Relaxed structures: Al0.1875Ga0.8125As/In0.1875Al0.8125P on GaAs(001)

Each layer is strained to the substrate's lattice, and an alloy is one quasirandom cell.

A superlattice of the two layers (Al24As24Ga20In4P24), relaxed in r2SCAN:
96
Lattice="7.9917 0 0 0 7.9917 0 0 0 33.2237" pbc="T T T"
Al 0 0 0.66
Ga 3.996 0 0.668
Ga 0 3.996 0.681
Ga 3.996 3.996 0.697
As 1.994 0 2.082
As 5.997 0 2.082
As 1.994 3.996 2.101
As 5.997 3.996 2.101
Ga 1.997 1.994 3.507
Ga 5.994 1.994 3.507
Ga 1.997 5.998 3.507
Ga 5.994 5.998 3.507
As 0 1.996 4.927
As 3.996 1.998 4.924
As 0 5.996 4.927
As 3.996 5.994 4.924
Al 0 0 6.336
Ga 3.996 0 6.343
Al 0 3.996 6.335
Ga 3.996 3.996 6.343
As 1.994 0 7.753
As 5.998 0 7.753
As 1.996 3.996 7.756
As 5.996 3.996 7.756
Ga 2 1.997 9.173
Ga 5.992 1.997 9.173
Ga 2 5.995 9.173
Ga 5.992 5.995 9.173
As 0 1.993 10.593
As 3.996 1.989 10.587
As 0 5.999 10.593
As 3.996 6.003 10.587
Al 0 0 12.018
Ga 3.996 0 12.02
Ga 0 3.996 12.002
Ga 3.996 3.996 11.982
As 1.995 0 13.439
As 5.997 0 13.439
As 2.014 3.996 13.402
As 5.978 3.996 13.402
Ga 2.015 2.014 14.839
Ga 5.976 2.014 14.839
Ga 2.015 5.977 14.839
Ga 5.976 5.977 14.839
As 0 2.098 16.221
As 0 5.893 16.221
As 3.996 1.999 16.285
As 3.996 5.993 16.285
In 0 0 17.742
Al 3.996 0 17.709
Al 0 3.996 17.745
Al 3.996 3.996 17.704
P 2.119 0 19.142
P 5.873 0 19.142
P 2.023 3.996 19.058
P 5.969 3.996 19.058
Al 2.051 2.012 20.414
Al 5.94 2.012 20.414
Al 2.051 5.98 20.414
Al 5.94 5.98 20.414
P 0 1.998 21.611
P 0 5.994 21.611
P 3.996 2.009 21.822
P 3.996 5.982 21.822
In 0 0 23.152
Al 3.996 0 23.163
In 0 3.996 23.152
Al 3.996 3.996 23.156
P 2.097 0 24.596
P 5.895 0 24.596
P 2.109 3.996 24.575
P 5.883 3.996 24.575
Al 2.048 2.012 25.892
Al 5.944 2.012 25.892
Al 2.048 5.98 25.892
Al 5.944 5.98 25.892
P 0 2.094 27.121
P 0 5.898 27.121
P 3.996 1.997 27.281
P 3.996 5.995 27.281
Al 0 3.996 28.546
In 0 0 28.56
Al 3.996 0 28.606
Al 3.996 3.996 28.598
P 1.988 3.996 29.905
P 6.004 3.996 29.905
P 2.087 0 30.002
P 5.905 0 30.002
Al 2.005 2.019 31.263
Al 5.986 2.019 31.263
Al 2.005 5.972 31.263
Al 5.986 5.972 31.263
P 0 2.002 32.567
P 3.996 2.019 32.587
P 0 5.99 32.567
P 3.996 5.973 32.587
